Relaxed structures from a DFT study of interstitial H near the interface of amorphous HfO2 on amorphous InGaZnO4

They can include metastable forms and reference structures, such as a clean host or a free molecule. Learned potentials proposed many of the starting structures, and made any amorphous part.

A periodic cell (Ga40HHf80In40O320Zn40, charge -1), relaxed in HSE06:
521
Lattice="11 11 0 -11 11 0 0 0 26.3517" pbc="T T T"
O -4.94 8.423 0.105
O 6.071 8.414 0.117
O -3.087 12.085 0.052
O 7.924 12.087 0.057
In 1.731 9.323 0.239
In -9.285 9.325 0.255
O 4.364 5.732 0.431
O 4.353 16.744 0.436
O -5.801 11.095 0.472
O 5.215 11.082 0.477
Ga 0.851 4.33 0.705
O -7.57 8.288 0.667
O 3.443 8.287 0.665
Ga 0.856 15.333 0.718
In -1.398 2.1 0.94
O -0.612 5.607 0.852
In -1.405 13.112 0.922
O -0.612 16.607 0.877
Zn -5.759 13.034 1.007
Zn 5.252 13.023 1.014
O 0.2 7.972 1.118
O 0.182 18.976 1.132
O -3.317 9.794 1.501
O 7.685 9.802 1.516
Zn -4.028 7.476 1.577
Zn 6.975 7.459 1.583
O -3.812 5.409 1.675
O -3.806 16.401 1.686
In -6.157 9.563 1.801
In 4.867 9.561 1.817
In -1.287 9.527 1.87
O -10.264 10.296 1.866
O 0.757 10.287 1.857
In -9.112 12.033 1.92
In 1.896 12.029 1.914
In -1.295 20.521 1.901
O 0.745 2.822 1.968
O 1.84 5.363 1.961
Zn -3.715 11.603 2.048
O 0.759 13.826 1.979
O 1.842 16.363 1.978
Zn 7.293 11.596 2.095
Ga -1.994 5.507 2.191
In 3.639 6.605 2.199
O 3.655 13.129 2.199
O -7.356 13.152 2.186
Ga -1.992 16.497 2.223
In 3.642 17.597 2.232
O -2.222 7.439 2.297
O -2.227 18.437 2.329
O -4.386 13.408 2.387
O 6.627 13.399 2.381
Ga 0.656 6.764 2.453
Ga 0.649 17.76 2.462
O -1.753 3.671 2.606
O -1.752 14.653 2.633
O -1.728 11.857 2.666
O 9.264 11.884 2.717
O -5.636 7.749 2.768
O 5.362 7.737 2.776
O -7.792 10.443 2.815
O 3.226 10.436 2.81
Zn 2.962 3.783 2.878
Zn 2.955 14.765 2.871
Zn -4.779 15.204 2.947
Zn 6.23 15.191 2.926
O 1.992 7.818 3.103
O 1.974 18.834 3.1
O -5.136 10.831 3.361
O 5.876 10.825 3.415
O 4.518 15.837 3.438
O 4.513 4.887 3.46
O -0.535 5.925 3.613
Ga -9.364 9.623 3.576
Ga 1.663 9.611 3.563
O -0.533 16.91 3.627
Zn -6.742 11.93 3.688
Zn 4.256 11.919 3.711
In 0.098 3.842 3.779
In 0.108 14.83 3.801
O -0.695 9.267 3.922
Zn -2.817 13.433 3.865
Zn 8.217 13.449 3.874
O -0.715 20.281 3.957
O -9.777 11.604 4.104
O 1.233 11.599 4.096
O 1.985 4.023 4.545
O -3.343 5.968 4.539
In -1.885 7.572 4.51
O -3.34 16.947 4.541
In -1.896 18.569 4.532
In -0.792 11.337 4.597
O 2.001 14.979 4.562
In -5.203 7.176 4.74
In 5.792 7.152 4.74
In 10.213 11.344 4.663
Ga -4.141 10.359 4.801
O 3.688 17.785 4.835
O 3.683 6.832 4.933
O -3.704 8.631 4.949
Ga 6.848 10.348 4.877
O 7.275 8.611 4.991
O 6.801 14.245 5.028
O -4.207 14.256 5.037
O -0.855 2.663 5.172
O -2.813 11.636 5.23
O -0.812 13.605 5.181
O 8.201 11.608 5.292
O -8.958 9.41 5.415
O 2.11 9.441 5.403
O -7.237 12.725 5.357
O 3.771 12.677 5.409
In 3.623 4.827 5.528
In 3.65 15.797 5.515
Ga -3.75 4.79 5.895
Ga -3.743 15.789 5.921
Zn -5.546 13.128 6.04
Ga 2.972 18.953 6.018
Ga 3.005 8.013 6.117
In 2.04 11.594 6.087
In -8.966 11.659 6.096
Zn 5.491 13.085 6.066
O -5.379 5.587 6.282
O -5.029 11.046 6.27
O 5.98 11.04 6.349
O -5.363 16.602 6.303
O -1.125 7.492 6.472
O -0.018 10.701 6.486
O -1.122 18.453 6.472
O -6.26 8.393 6.623
O 0.004 21.792 6.575
O 4.743 8.44 6.743
Zn 0.364 8.762 6.767
Zn 0.373 19.753 6.769
Ga -0.34 3.044 6.92
Ga -0.42 13.988 6.947
Ga -3.28 11.897 7.091
Ga 7.846 11.936 7.14
O 1.806 18.265 7.21
O 1.795 7.435 7.348
O 1.166 2.118 7.423
O 0.025 4.783 7.417
O -2.701 4.863 7.408
Ga -6.122 10.059 7.386
O 0.037 15.7 7.371
O -2.708 15.818 7.44
O 3.292 4.582 7.537
Ga 4.877 10.11 7.487
O 3.305 15.422 7.526
Ga -1.29 6.085 7.6
O -7.83 10.68 7.642
O 0.972 12.878 7.602
Ga -1.273 17.02 7.573
Zn -5.486 6.921 7.72
Zn 5.545 6.936 7.741
O 3.136 10.687 7.714
O -4.559 13.16 7.712
O 6.542 13.189 7.699
O -1.721 2.133 7.819
O -1.849 13.104 7.777
O -2.523 10.511 8.037
Zn 1.732 16.507 7.998
Zn 1.702 5.608 8.059
O 8.526 10.566 8.155
In -0.617 11.341 8.423
In 10.492 11.33 8.612
O -3.843 7.216 8.685
O 7.169 7.249 8.718
O 0.587 20.265 8.725
O 0.578 9.507 8.846
In -3.182 3.423 8.934
O -5.202 10.268 8.923
O 5.761 10.375 9.049
In -3.289 14.357 9.009
Zn 2.062 2.261 9.118
Ga 4.177 4.552 9.237
In -3.443 9.126 9.242
Ga -8.66 10.031 9.192
Zn 2.019 13.212 9.156
Ga 4.186 15.488 9.23
O 4.453 17.385 9.229
O 4.514 6.416 9.291
O -0.803 6.668 9.347
In 7.583 9.151 9.279
Ga 2.36 9.966 9.259
Zn -5.644 12.272 9.329
O -0.79 17.553 9.315
Zn 5.481 12.354 9.417
O 3.924 13.637 9.533
O -7.079 13.748 9.523
O -9.621 11.468 9.709
O -7.532 8.79 9.927
O 3.623 8.877 10.011
O 6.067 15.478 9.986
Ga -0.114 19.197 10.023
O 2.325 5.419 10.061
Ga -0.128 8.316 10.081
O -4.909 15.428 10.059
O 2.332 16.312 10.058
O 2.152 11.431 10.288
O -4.005 12.774 10.307
O 7.081 13.007 10.308
O -0.928 11.875 10.383
In -4.738 6.579 10.546
O -6.943 11.332 10.519
O 9.892 11.991 10.53
Ga 3.051 18.044 10.495
O -2.048 3.977 10.627
In 6.324 6.546 10.575
Ga 3.133 7.116 10.551
O -1.759 9.011 10.609
O -1.95 14.854 10.553
O -1.702 19.936 10.602
Ga -1.422 5.693 10.807
Ga -1.413 16.594 10.761
O 1.494 2.663 10.999
O -4.611 8.74 11.033
Ga -6.226 9.71 10.964
O 1.365 13.692 10.954
O 1.369 7.905 11.081
O 6.5 8.763 11.098
Ga 4.91 9.801 11.106
O 1.318 18.786 11.104
O 5.041 11.631 11.296
In -2.679 11.645 11.36
In 8.121 11.659 11.408
Zn 0.593 0.733 11.537
Zn 0.632 11.645 11.548
Ga 1.659 4.395 11.595
O -2.874 6.446 11.624
In 3.391 12.818 11.565
Ga 1.665 15.357 11.625
O -2.831 17.369 11.622
In -7.434 12.995 11.674
Zn 6.674 14.394 11.69
O -6.553 6.737 11.834
Zn -4.581 14.144 11.813
O -0.033 5.168 11.894
O 4.538 6.788 11.877
O -0.043 16.159 11.917
O 3.423 4.096 12.141
O 3.479 14.911 12.123
H -5.747 13.04 12.402
In -1.273 3.207 12.48
In -1.243 14.236 12.494
In -2.431 19.422 12.523
In -2.404 8.453 12.559
O 0.263 9.965 12.561
O 0.358 21.017 12.557
O 4.24 9.433 12.806
O -6.628 9.607 12.775
Ga 4.43 5.318 12.942
O -3.086 13.159 12.883
O 7.817 13.177 12.927
Ga 4.396 16.253 12.887
Ga 1.017 19.343 12.943
Ga 1.035 8.341 12.962
O -2.989 10.498 13.005
O 8.034 10.484 13.05
O 6.131 15.571 13.148
O -0.272 1.616 13.248
O -0.226 12.602 13.198
O -4.862 15.58 13.213
O -0.62 7.477 13.326
O -8.404 12.048 13.272
O 2.647 12.04 13.333
O -0.627 18.507 13.373
O 1.992 6.732 13.468
Zn 5.538 8.302 13.529
Zn -5.409 8.419 13.515
O 1.986 17.725 13.47
O 1.166 3.937 13.614
O 1.204 14.949 13.604
Zn -3.282 5.817 13.709
Zn -3.27 16.783 13.703
O 7.226 7.628 13.83
O -3.763 7.668 13.853
Zn 10.269 10.739 13.916
O -1.641 4.619 13.981
Zn -0.683 10.758 13.971
O -1.625 15.617 14.012
Hf 0.225 5.716 14.115
Zn -7.777 10.367 14.108
Hf 0.22 16.738 14.125
Zn 3.264 10.343 14.161
Hf 1.417 2.142 14.452
Hf 1.435 13.156 14.461
Hf -3.583 11.982 14.63
O 1.827 8.892 14.75
Hf 7.41 11.972 14.656
O 4.223 16.53 14.719
O 1.859 19.89 14.727
O 4.234 5.565 14.773
O -5.332 13.287 15.129
O 5.644 13.276 15.103
Hf 2.966 7.179 15.286
O -6.284 8.232 15.31
O 4.702 8.246 15.35
Hf 2.981 18.168 15.263
O -2.027 10.911 15.367
O 8.977 10.9 15.378
Hf -5.341 15.27 15.415
Hf 5.639 15.256 15.401
O -10.33 11.331 15.514
O 0.668 11.339 15.515
O -3.676 5.202 15.66
O -4.905 10.841 15.727
O -2.554 13.377 15.709
O 8.441 13.367 15.721
O -3.663 16.218 15.703
O 1.635 5.691 15.829
O 6.079 10.847 15.752
O -8.125 13.626 15.847
O 1.64 16.691 15.83
O -0.808 6.018 15.896
O 2.878 13.636 15.859
O 0.111 13.809 15.943
O -0.801 17.025 15.916
O 0.11 2.805 15.955
O -7.65 10.756 16.037
O 3.335 10.761 16.072
Hf -1.834 4.285 16.185
Hf -1.825 15.294 16.204
Hf -6.487 12.278 16.535
Hf 4.514 12.279 16.547
Hf -0.989 1.168 16.563
Hf -0.997 12.181 16.566
Hf -9.68 9.759 16.705
Hf 1.304 9.762 16.727
Hf -5.168 9.051 16.777
Hf 5.837 9.052 16.804
O -3.496 8.054 16.946
O 7.508 8.052 16.946
O -0.209 8.273 17.13
O 2.403 18.883 17.134
O -0.192 19.276 17.13
O 2.386 7.884 17.151
O 5.383 15.308 17.343
Hf 0.576 6.42 17.433
O -5.609 15.321 17.363
Hf 0.595 17.427 17.441
Hf 1.753 3.363 17.473
Hf 1.76 14.366 17.486
O -0.132 4.358 17.654
O -0.12 15.354 17.66
O -0.516 10.623 17.802
O 10.485 10.617 17.81
O -5.916 7.425 17.911
O 5.09 7.431 17.935
O -2.704 4.634 17.952
O -2.691 15.628 17.978
Hf -1.964 8.765 18.143
O -5.155 12.485 18.052
O 5.852 12.491 18.056
Hf -1.956 19.761 18.137
Hf -4.262 6.124 18.16
Hf -4.259 17.116 18.162
O -1.671 1.976 18.294
O -8.736 10.288 18.345
O -1.665 12.984 18.296
O -7.531 13.299 18.261
O 3.474 13.297 18.271
O 2.25 10.282 18.367
O 2.087 5.163 18.547
O -5.899 9.937 18.518
O 5.094 9.946 18.534
O -3.042 10.414 18.553
O 7.954 10.403 18.557
O 2.1 16.163 18.554
O 1.031 2.006 18.672
O 1.036 13.001 18.674
Hf -7.461 8.521 19.016
Hf 3.537 8.523 19.03
O -2.878 7.201 19.213
Hf -5.785 14.229 19.158
Hf 5.222 14.232 19.162
O -2.87 18.195 19.209
Hf -1.179 3.762 19.293
O -0.416 6.167 19.32
Hf -1.171 14.772 19.304
O -0.412 17.154 19.324
Hf -1.319 11.411 19.64
Hf 9.679 11.409 19.637
O -5.168 5.313 19.705
O 1.668 7.793 19.709
Hf -4.688 11.267 19.745
Hf -8.445 11.859 19.686
Hf 2.561 11.859 19.695
O -5.158 16.309 19.719
O 1.666 18.789 19.691
Hf 6.314 11.269 19.753
O -1.014 9.023 19.96
O -1.015 20.001 19.964
O -4.165 13.518 20.178
O 6.84 13.528 20.187
Hf 1.368 5.783 20.364
O -6.447 12.284 20.375
O 4.562 12.289 20.382
Hf 1.373 16.782 20.37
O -2.371 4.77 20.52
O -2.357 15.773 20.545
O -8.005 9.937 20.615
O 3.001 9.942 20.627
O -10.469 11.182 20.611
O 0.533 11.189 20.62
O -1.284 2.19 20.738
O 0.401 4.054 20.725
O -6.742 7.612 20.66
O 4.26 7.613 20.671
O -1.282 13.193 20.743
O 0.418 15.049 20.729
O -6.826 14.838 20.799
O 4.175 14.841 20.8
Hf -1.749 6.666 20.914
O -2.891 11.178 20.915
O 8.11 11.175 20.918
Hf -1.746 17.68 20.915
Hf 0.794 9.142 21.046
Hf 0.798 20.138 21.038
O -5.007 9.928 21.44
O 5.993 9.932 21.448
O -8.73 13.014 21.391
O 2.279 13.014 21.396
Hf 4.668 5.733 21.596
Hf 4.663 16.736 21.596
O 0.151 7.038 21.747
Hf -3.483 14.567 21.745
O 0.158 18.039 21.745
Hf -3.47 3.573 21.755
Hf 0.378 2.248 21.872
O -3.067 7.83 21.874
Hf 0.385 13.245 21.871
O -3.078 18.834 21.871
O 2.54 5.936 21.974
O 2.541 16.941 21.981
O -4.5 5.23 22.287
Hf -6.812 9.234 22.252
Hf 4.191 9.235 22.259
Hf -6.876 13.339 22.324
Hf 4.132 13.346 22.329
O -4.495 16.227 22.295
Hf -3.094 9.783 22.383
Hf 7.905 9.783 22.388
O 2.083 8.694 22.604
O -0.916 9.564 22.569
O 2.081 19.697 22.601
O -0.92 20.559 22.572
O -2.071 5.608 22.845
O -6.957 11.234 22.846
O 4.049 11.238 22.853
O -4.838 13.443 22.891
O 6.172 13.449 22.899
O -2.058 16.638 22.861
O -5.913 7.398 23.087
O 5.088 7.398 23.093
O -2.249 2.871 23.217
O 4.142 4.293 23.215
O -2.271 13.889 23.22
O 4.143 15.295 23.218
Hf 1.537 6.967 23.438
Hf 1.531 17.972 23.445
O 0.6 0.825 23.452
O 0.415 3.398 23.527
O 0.607 11.825 23.453
O 0.405 14.395 23.528
Hf -3.762 6.739 23.567
Hf -3.755 17.741 23.57
O -2.482 11.124 24.006
O 8.52 11.122 24.011
O -3.757 8.786 24.102
O 7.243 8.786 24.11
Hf -1.308 4.419 24.325
O -7.745 13.115 24.302
O 3.257 13.12 24.304
Hf -1.311 15.422 24.329
Hf -0.596 10.419 24.371
Hf 10.404 10.413 24.374
O -7.027 9.277 24.5
O 3.978 9.28 24.506
O 0.093 6.028 24.571
O -4.873 11.331 24.584
O 6.132 11.335 24.589
Hf -3.662 12.997 24.559
Hf 7.357 12.989 24.558
O 0.092 17.028 24.584
O 2.956 6.356 24.694
O 2.951 17.355 24.692
O -5.118 5.867 24.897
O 0.629 8.638 24.89
Hf -6.87 11.245 24.875
Hf 4.137 11.251 24.877
O -5.111 16.864 24.895
O 0.626 19.635 24.897
Hf 1.199 2.06 24.998
Hf 1.202 13.067 24.999
Hf 3.981 4.367 25.176
O -2.503 6.401 25.233
Hf 3.981 15.37 25.182
Hf -6.429 7.435 25.327
Hf 4.582 7.435 25.321
O -2.507 17.389 25.252
O -2.814 3.66 25.506
O -2.8 14.647 25.529
Hf -0.836 7.284 25.843
Hf -3.714 10.034 25.779
Hf 7.287 10.039 25.791
O -5.461 14.1 25.757
O 5.529 14.103 25.772
O -0.181 0.785 25.926
O -0.296 3.318 25.927
O -1.687 9.254 25.872
O -0.183 11.794 25.923
O -0.287 14.329 25.932
Hf -0.841 18.282 25.854
O -1.693 20.249 25.876
O 2.231 3.703 25.987
O 2.234 14.703 25.998
O -8.612 11.374 26.125
O 2.392 11.377 26.121
Zn -4.203 4.794 26.245
Zn -4.189 15.801 26.246
